Relaxed structures: amorphous Hf75Al25 oxynitride with 10% N

A learned potential made each cell by melting and quenching, and DFT then relaxed it at 0 K.

A cell of the glass, with its volume free (Al9Hf28N7O59), relaxed in r2SCAN+rVV10:
103
Lattice="10.8634 0 0 0 10.8634 0 0 0 10.8634" pbc="T T T"
Hf 3.843 6.505 0.047
O 8.298 8.034 0.191
O 1.506 0.122 0.341
Hf 8.705 6.018 0.32
Al 6.617 8.63 0.365
O 0.407 3.533 0.542
Al 2.114 4.156 0.528
O 1.941 6.051 0.647
O 3.987 4.468 0.653
O 3.278 8.477 0.74
Al 0.797 7.311 0.999
O 9.814 10.489 1.285
O 10.305 6.437 1.584
O 6.105 8.06 1.938
O 7.956 2.365 2.166
Hf 0.802 10.46 2.167
Al 0.312 3.165 2.263
O 7.982 5.734 2.296
O 7.203 10.316 2.267
O 2.045 3.712 2.401
O 1.303 8.429 2.366
Hf 4.13 3.476 2.54
O 5.95 4.35 2.456
Hf 8.658 0.662 2.709
N 3.85 6.468 2.775
Al 3.152 8.212 2.777
O 10.838 1.516 2.876
O 4.499 1.646 2.911
O 9.922 4.099 3.021
Hf 5.861 6.353 3.019
Al 9.911 5.91 3.242
Al 6.07 9.403 3.225
O 4.253 9.552 3.18
Hf 7.8 3.9 3.37
O 2.082 0.304 3.499
O 9.308 7.515 3.856
O 10.737 9.985 4.079
Hf 3.917 0.399 4.364
O 4.028 4.145 4.401
N 0.583 5.999 4.403
Hf 2.685 5.763 4.544
O 6.449 8.09 4.472
O 8.68 1.006 4.636
O 2.473 7.947 4.589
O 6.011 10.585 4.67
O 6.433 5.536 4.771
Hf 0.308 8.058 4.752
Hf 0.579 0.871 5.008
O 6.907 3.038 4.969
O 8.957 5.119 5.049
Hf 8.001 6.898 5.312
O 4.949 1.789 5.745
Hf 7.056 1.161 5.797
O 2.381 1.045 5.887
O 10.649 2.535 5.874
Hf 5.311 3.911 5.922
O 1.913 4.275 5.893
Hf 10.803 4.578 5.93
O 3.967 9.905 6.07
N 3.708 6.235 6.34
O 9.66 7.825 6.291
Hf 6.041 9.214 6.369
O 7.894 10.079 6.527
O 10.475 0.061 6.702
Hf 3.088 8.167 6.746
O 1.056 8.461 6.67
Al 9.455 9.473 6.947
O 7.099 7.531 6.995
Hf 3.871 1.072 7.431
O 6.412 4.838 7.392
O 5.838 0.15 7.458
N 7.717 2.079 7.597
O 0.607 5.618 7.612
Hf 9.8 1.711 7.71
N 3.901 3.202 7.67
Hf 2.753 4.982 7.723
O 9.623 3.891 7.83
O 4.869 8.37 7.816
Hf 5.839 6.644 8.439
Hf 0.351 7.487 8.458
O 9.798 8.996 8.606
Hf 7.708 4.007 8.701
O 2.452 0.15 8.799
N 2.369 7.744 8.819
O 0.439 2.169 9.02
Hf 6.758 0.95 9.124
N 4.332 5.465 9.173
O 8.986 0.621 9.33
O 4.74 1.257 9.344
Hf 10.793 4.245 9.514
O 7.425 5.918 9.523
O 1.934 4.471 9.551
Hf 4.439 3.312 9.722
O 6.475 2.931 9.879
O 10.323 6.243 9.858
Al 1.736 1.369 9.952
Hf 2.366 9.351 10.076
O 5.526 7.584 10.306
O 7.067 10.093 10.283
O 8.932 4.112 10.405
Hf 9.182 9.761 10.374
O 0.496 8.575 10.586
O 2.831 2.476 10.747

A cell of the glass, with its volume free (Al10Hf27N6O60), relaxed in r2SCAN+rVV10:
103
Lattice="10.6385 0 0 0 10.6385 0 0 0 10.6385" pbc="T T T"
Hf 6.622 3.033 0.011
Al 9.226 0.31 0.173
Hf 4.36 0.851 0.234
N 8.505 3.949 0.187
O 3.184 8.312 0.22
Hf 1.388 1.942 0.754
O 3.436 2.554 0.762
O 1.069 5.975 1.067
Hf 1.828 9.48 1.144
O 10.4 9.668 1.16
O 4.733 6.428 1.341
Hf 8.496 8.193 1.279
O 6.135 1.498 1.593
O 9.879 1.622 1.569
O 5.668 4.039 1.591
O 8.086 10.295 1.573
Al 9.091 3.179 1.732
Hf 3.693 4.504 1.688
O 6.342 8.508 1.795
O 4.405 10.397 1.933
Al 6.33 10.309 2.091
O 1.667 3.451 2.267
O 1.484 0.6 2.416
Al 6.06 6.84 2.416
O 7.766 6.435 2.462
O 10.018 4.309 2.595
Al 0.85 5.258 2.657
O 7.843 3.323 2.944
O 2.748 8.855 2.959
Hf 9.96 0.018 3.057
O 2.565 5.64 3.123
O 9.337 8.599 3.127
Hf 5.938 2.794 3.299
O 3.995 3.24 3.371
Al 4.077 10.003 3.726
Hf 2.119 2.168 3.844
Hf 8.606 5.125 3.814
O 5.964 10.141 3.837
O 10.448 6.215 3.853
O 5.163 6.677 3.88
Hf 3.163 7.272 4.089
O 8.54 0.628 4.429
O 3.449 0.789 4.585
O 0.299 1.736 4.583
O 6.419 4.535 4.778
O 0.183 9.893 4.769
Hf 10.142 7.962 4.918
N 6.03 1.877 5.184
O 1.575 7.52 5.227
O 4.151 8.84 5.188
Al 5.337 5.793 5.384
O 8.459 6.534 5.445
O 8.813 3.9 5.482
Hf 6.915 10.612 5.549
O 2.576 3.02 5.602
O 8.5 9.056 5.806
O 3.633 6.033 5.922
Hf 9.94 0.696 6.025
Hf 4.204 1.88 6.274
O 0.605 4.623 6.343
Hf 7.112 3.226 6.368
O 5.981 6.995 6.469
Al 7.581 7.722 6.62
Hf 1.748 6.177 6.751
Hf 9.391 5.279 6.913
O 10.51 7.193 6.942
O 5.152 0.199 7.019
O 7.96 1.163 7.013
Al 1.586 3.151 7.065
O 5.131 3.703 7.081
Hf 4.707 8.71 7.102
O 0.094 2.152 7.429
O 6.72 9.177 7.405
O 10.565 10.022 7.521
O 2.643 1.683 7.732
O 2.926 9.399 7.946
N 8.086 4.029 8.023
O 2.452 4.483 7.982
O 8.342 6.953 8.04
Hf 1.475 0.239 8.574
Hf 4.396 5.09 8.586
O 1.616 6.832 8.681
N 4.367 7.219 8.7
Hf 9.981 8.304 8.742
Hf 6.902 0.231 8.804
O 10.146 5.098 8.866
Hf 9.507 2.849 9.167
Al 2.645 8.153 9.186
O 5.518 1.759 9.408
O 6.079 4.752 9.612
O 8.601 9.599 9.607
Hf 8.124 5.644 9.688
O 1.034 9 9.683
O 0.014 1.014 9.863
N 8.056 1.522 9.919
Hf 1.283 5.259 9.953
O 5.593 9.855 10.07
O 0.707 3.352 10.156
O 3.31 4.909 10.303
O 9.558 7.183 10.443
N 2.439 0.351 10.488
O 7.071 7.139 10.55
Hf 5.184 7.838 10.553

A cell of the glass, with its volume free (Al9Hf28N7O59), relaxed in r2SCAN+rVV10:
103
Lattice="10.7183 0 0 0 10.7183 0 0 0 10.7183" pbc="T T T"
O 5.945 0.457 0.084
Hf 2.51 2.663 0.087
Al 4.366 5.344 0.348
O 5.466 4.075 0.447
O 8.492 1.799 0.649
O 2.72 4.634 0.668
Hf 0.865 9.134 0.694
O 0.5 2.887 0.816
Hf 7.314 3.721 0.805
O 1.719 7.156 0.756
Hf 4.232 10.189 0.776
O 0.072 0.359 1.038
Al 10.412 4.686 1.211
Al 7.174 0.745 1.263
Hf 8.558 8.125 1.306
O 9.245 6.174 1.438
O 3.458 1.693 1.609
O 4.479 6.371 1.809
O 2.632 9.4 1.757
O 7.834 10.012 1.957
O 9.225 3.7 2.107
Hf 9.985 1.815 2.238
O 10.365 8.705 2.206
O 6.453 2.034 2.312
Hf 2.454 6.192 2.345
N 6.998 4.772 2.592
O 0.812 4.979 2.565
N 5.1 10.179 2.698
N 7.289 7.471 2.84
Al 5.904 6.184 2.883
Al 8.535 5.91 3.145
Hf 4.569 1.466 3.262
O 0.623 1.856 3.652
O 3.052 4.775 3.711
Hf 6.831 9.343 3.734
O 8.624 1.754 3.822
Hf 3.54 9.175 3.859
O 9.962 6.827 3.972
Hf 7.26 3.32 4.067
Hf 1.388 3.742 4.079
O 2.831 7.205 4.089
Al 10.512 8.572 4.052
O 1.299 9.607 4.175
O 2.852 2.308 4.37
O 5.389 2.731 4.647
O 5.34 5.887 4.558
O 9.018 9.578 4.571
O 8.508 4.889 4.708
N 3.661 0.153 4.995
N 5.278 8.608 5.015
Hf 1.531 0.638 5.147
Al 3.625 5.768 5.117
O 6.779 0.17 5.159
Hf 8.66 0.994 5.736
O 7.897 7.35 5.743
Al 3.921 2.513 5.822
N 0.56 4.438 5.779
Hf 9.891 5.951 5.869
O 10.551 8.05 6.014
O 10.561 1.549 6.139
O 3.59 4.222 6.134
O 7.758 2.706 6.236
Hf 6.057 6.851 6.199
Al 8.884 8.708 6.188
Hf 5.226 10.298 6.365
O 2.247 1.911 6.83
O 3.961 6.615 6.786
O 1.223 10.096 6.886
O 4.792 1.675 7.112
O 8.662 10.198 7.109
Hf 0.641 3.161 7.44
O 6.104 4.986 7.441
O 8.898 5.352 7.575
O 6.016 8.23 7.722
O 3.773 9.845 7.762
Hf 7.74 3.772 8.007
Hf 4.094 4.668 8.037
O 8.956 8.04 8.013
O 6.321 0.02 8.126
O 0.293 6.572 8.129
Hf 0.314 8.626 8.067
Hf 2.267 0.395 8.259
O 1.965 4.482 8.369
O 9.599 2.69 8.491
Hf 4.144 7.981 8.619
Hf 7.582 9.334 8.834
O 2.111 8.091 8.917
Hf 5.317 1.473 9.104
O 1.258 1.992 9.224
O 3.94 3.067 9.308
O 6.829 2.646 9.367
Hf 9.208 6.38 9.406
O 0.738 10.257 9.43
N 3.904 6.104 9.488
Hf 1.688 6.122 9.61
O 8.776 10.489 9.829
O 3.415 0.672 9.992
Hf 10.096 1.227 9.969
O 8.031 4.804 9.959
O 7.693 7.767 10.243
O 10.304 8.046 10.244
O 10.708 5.212 10.277
O 4.754 8.738 10.326

A cell of the glass, with its volume free (Al8Hf27N6O57), relaxed in r2SCAN+rVV10:
98
Lattice="10.4819 0 0 0 10.4819 0 0 0 10.4819" pbc="T T T"
Al 8.826 2.011 0.045
Hf 7.125 6.832 0.083
Hf 4.22 0.707 0.24
N 2.222 7.184 0.415
Al 6.175 3.553 0.477
O 2.463 1.597 0.643
O 9.079 6.064 0.582
O 6.928 8.824 0.751
O 0.506 4.416 0.889
N 5.219 7.03 0.935
O 8.22 0.473 0.99
O 10.382 1.756 1.042
O 0.899 9.56 1.038
O 7.721 3.007 1.116
O 3.8 9.3 1.208
O 3.023 4.185 1.46
O 5.294 0.652 1.934
O 5.699 4.346 1.977
Hf 1.408 2.656 2.07
O 0.031 7.637 2.066
Hf 4.132 5.718 2.242
Hf 2.141 8.282 2.219
Hf 5.588 8.894 2.308
Hf 10.386 5.671 2.426
Hf 8.99 0.349 2.887
O 1.981 6.189 2.918
Hf 7.231 3.542 3.127
O 8.609 5.065 3.104
O 2.867 1.763 3.209
O 3.927 7.789 3.16
Al 4.588 1.374 3.357
O 7.165 10.065 3.485
O 0.351 1.19 3.616
O 0.729 3.88 3.606
O 8.575 2.12 3.758
O 6.255 7.713 3.911
O 1.669 9.257 3.935
O 5.629 2.578 4.04
N 4.202 5.347 4.236
O 9.374 9.311 4.403
O 4.204 10.468 4.369
O 10.341 6.257 4.497
Hf 2.134 4.986 4.741
Hf 2.089 0.621 4.796
O 6.981 4.634 4.81
Al 10.026 2.54 4.912
Al 8.633 5.471 4.893
Hf 4.525 7.266 5.085
Hf 0.409 8.13 5.083
Hf 7.404 8.918 5.188
O 3.222 3.31 5.329
Hf 5.158 3.97 5.523
O 2.397 7.052 5.551
O 8.098 7.007 5.73
O 1.065 2.136 5.774
O 9.373 4.069 5.768
Al 4.799 10.472 6.043
O 5.487 8.852 6.08
O 1.009 9.783 6.313
O 6.113 1.046 6.434
O 9.169 1.706 6.506
O 5.221 5.941 6.458
O 1.743 4.801 6.739
N 3.31 0.702 6.797
O 0.053 7.369 6.986
Hf 2.385 2.695 7.24
N 8.238 9.37 7.237
O 6.672 3.709 7.344
Hf 9.905 0.101 7.403
O 4.38 3.437 7.57
Hf 8.612 3.398 7.582
Hf 1.891 6.617 7.581
Hf 8.564 7.356 7.677
Al 2.283 9.949 7.818
O 3.055 8.275 7.872
Hf 5.744 1.904 8.138
O 1.214 1.07 8.193
Hf 5.379 5.311 8.312
O 8.806 5.373 8.299
O 6.558 7.092 8.648
O 0.697 9.156 8.924
O 7.535 1.848 9.04
N 3.587 5.957 8.961
O 2.014 3.432 9.066
O 5.656 0.032 9.311
O 0.65 6.037 9.257
O 9.491 0.499 9.394
O 9.557 3.262 9.41
O 2.967 10.095 9.53
O 8.732 8.161 9.658
Hf 7.629 10.023 9.716
Al 9.783 4.945 9.843
O 6.531 4.904 9.947
Hf 3.777 7.955 9.931
O 5.036 2.513 10.128
Hf 1.01 0.53 10.154
Hf 2.266 4.937 10.225
Hf 0.194 7.873 10.453

A cell of the glass, with its volume free (Al9Hf27N7O57), relaxed in r2SCAN+rVV10:
100
Lattice="10.7347 0 0 0 10.7347 0 0 0 10.7347" pbc="T T T"
O 0.6 3.942 0.014
O 4.818 10.418 0.034
Hf 0.742 0.306 0.094
N 5.82 5.523 0.118
O 7.246 7.785 0.06
O 4.907 8.133 0.715
O 9.293 10.601 0.724
O 2.665 0.795 0.85
Hf 0.803 7.41 1.216
O 9.157 3.437 1.267
O 2.755 7.699 1.297
Hf 3.49 9.586 1.437
O 0.125 1.671 1.471
Hf 7.222 4.289 1.455
O 3.257 4.863 1.517
O 9.504 7.881 1.567
O 1.131 9.618 1.573
Hf 3.465 2.46 1.703
Hf 8.733 1.438 1.926
Hf 6.322 7.303 1.902
O 5.333 3.514 2.021
Hf 0.381 3.695 2.139
O 0.471 5.699 2.339
O 7.799 6.012 2.299
O 6.947 0.587 2.647
Al 4.417 4.916 2.83
O 4.199 1.12 2.961
O 2.058 3.048 3.081
N 7.53 3.133 3.109
O 4.962 6.519 3.246
Al 8.783 7.746 3.165
O 4.07 9.22 3.327
Al 0.485 9.571 3.301
O 1.012 7.892 3.433
N 7.03 8.449 3.431
O 9.478 9.427 3.619
Hf 5.837 2.183 3.701
O 9.234 1.225 3.815
O 10.28 3.858 4.04
Al 0.541 6.311 4.037
O 1.521 10.707 4.081
O 4.502 3.866 4.236
Al 8.82 2.912 4.322
Hf 7.707 10.323 4.285
O 9.569 6.85 4.521
Hf 5.17 8.015 4.8
Hf 3.273 10.537 4.79
Hf 2.784 3.286 5.172
O 6.91 1.449 5.258
N 1.552 5.307 5.255
O 5.76 9.93 5.396
O 4.12 1.556 5.537
O 6.847 6.844 5.752
O 3.483 8.814 5.821
O 8.644 3.469 5.956
O 1.139 2.599 6.137
O 8.271 9.366 6.088
O 4.455 6.626 6.329
Hf 8.668 7.398 6.278
Hf 10.585 4.212 6.377
O 9.713 0.854 6.627
Hf 5.646 0.844 6.825
O 3.463 4.08 6.797
O 2.203 0.025 6.91
Hf 2.633 5.847 6.875
O 9.847 5.985 7.023
Al 8.665 2.215 7.158
Al 5.944 6.269 7.159
O 1.569 7.543 7.601
Hf 0.785 1.295 7.66
O 7.428 1.135 7.771
Hf 8.814 10.225 7.841
Hf 2.882 9.041 7.855
O 1.147 4.911 8.086
O 6.401 4.894 8.111
O 9.404 8.255 8.121
O 4.769 10.165 8.133
O 4.917 2.105 8.239
N 9.967 3.032 8.154
O 6.621 7.393 8.36
Hf 0.043 6.724 8.829
O 10.404 0.073 9.03
O 4.007 7.707 9.069
N 1.877 2.012 9.255
Al 1.832 3.882 9.429
O 3.483 4.687 9.438
O 7.534 9.841 9.382
Hf 3.698 0.954 9.524
Hf 5.414 3.771 9.465
O 2.33 10.015 9.586
Al 7.198 6.234 9.656
Hf 5.7 8.903 9.664
N 9.028 5.809 9.751
Hf 9.399 3.846 9.93
O 0.103 8.327 10.191
O 7.344 3.299 10.29
O 1.536 6.321 10.301
Hf 8.963 8.85 10.592
O 4.409 2.463 10.668
Hf 3.639 6.334 10.731

A cell of the glass, with its volume free (Al10Hf27N6O60), relaxed in r2SCAN+rVV10:
103
Lattice="10.7317 0 0 0 10.7317 0 0 0 10.7317" pbc="T T T"
Al 9.435 0.923 0.259
O 4.196 4.037 0.441
Hf 6.291 4.084 0.407
N 4.365 8.433 0.485
O 2.05 9.881 0.496
O 8.165 6.779 0.596
O 4.321 0.435 0.719
Hf 0.411 3.324 0.679
O 5.822 6.046 0.738
O 9.764 9.942 0.904
Hf 0.57 8.689 1.103
Hf 3.943 6.459 1.206
O 8.032 1.249 1.254
O 7.206 9.289 1.44
O 10.709 1.537 1.539
Hf 3.748 2.27 1.523
O 8.016 4.202 1.528
Hf 6.219 0.324 1.61
N 5.854 2.496 1.647
O 2.045 3.374 1.984
O 2.199 7.541 1.975
O 10.73 4.862 2.141
Hf 3.339 9.382 2.098
Hf 9.025 5.931 2.241
O 9.835 7.853 2.491
Al 8.736 9.336 2.464
O 2.679 0.729 2.726
Hf 7.641 2.651 2.848
O 4.882 7.536 2.912
O 1.144 9.571 2.947
O 3.524 5.259 2.986
O 4.923 10.29 3.103
Hf 0.725 0.838 3.292
O 7.001 0.864 3.548
Hf 1.587 4.494 3.537
O 4.085 2.514 3.561
O 9.606 10.614 3.573
O 8.429 5.481 3.995
Al 3.628 6.762 4.033
O 6.541 3.783 4.123
O 7.621 9.129 4.051
O 0.623 2.723 4.15
O 3.293 8.596 4.32
Hf 1.145 8.207 4.44
Hf 5.677 8.767 4.371
O 1.82 6.367 4.463
Hf 3.792 0.818 4.644
O 8.636 2.438 4.781
Hf 4.706 3.972 4.832
Hf 8.251 0.179 5.049
O 4.847 6.029 5.096
O 1.852 0.44 5.265
O 2.637 4.103 5.275
O 10.144 7.913 5.281
O 5.33 10.527 5.513
Hf 7.922 4.392 5.622
O 4.422 2.232 6.022
Hf 10.449 2.695 5.969
N 10.093 4.765 6.118
O 10.022 0.643 6.194
O 5.82 8.223 6.329
O 1.716 8.626 6.354
O 7.753 6.226 6.527
O 5.968 4.261 6.656
Hf 9.742 6.698 6.774
O 7.838 9.891 6.859
Hf 0.812 10.288 7.04
Hf 2.197 4.786 7.062
Hf 5.706 6.371 7.078
O 3.536 6.441 7.238
O 8.732 3.029 7.413
Al 2.911 8.046 7.499
Hf 5.849 10.067 7.477
N 0.99 2.973 7.592
O 6.644 1.265 7.715
O 3.923 9.443 7.725
O 0.898 6.179 7.849
O 10.247 8.965 7.847
Hf 5.14 2.66 7.903
N 3.421 3.804 8.35
Al 8.761 9.705 8.374
O 1.663 0.337 8.593
Hf 10.175 4.095 8.586
Al 2.318 2.014 8.659
O 9.207 5.893 8.723
O 4.021 1.201 8.757
Al 8.017 2.051 8.754
O 5.926 6.855 8.932
O 2.232 8.246 9.104
O 8.771 0.478 9.299
O 6.657 3.176 9.384
O 8.127 8.447 9.385
Al 1.429 6.696 9.515
O 5.79 9.769 9.499
Hf 3.574 9.903 9.757
Al 9.111 7.122 9.928
Al 2.855 4.261 10.028
O 0.931 4.721 9.971
N 9.622 2.765 10.063
O 2.881 6.028 10.292
O 2.174 2.535 10.417
O 0.055 7.293 10.465
Hf 6.369 7.973 10.571
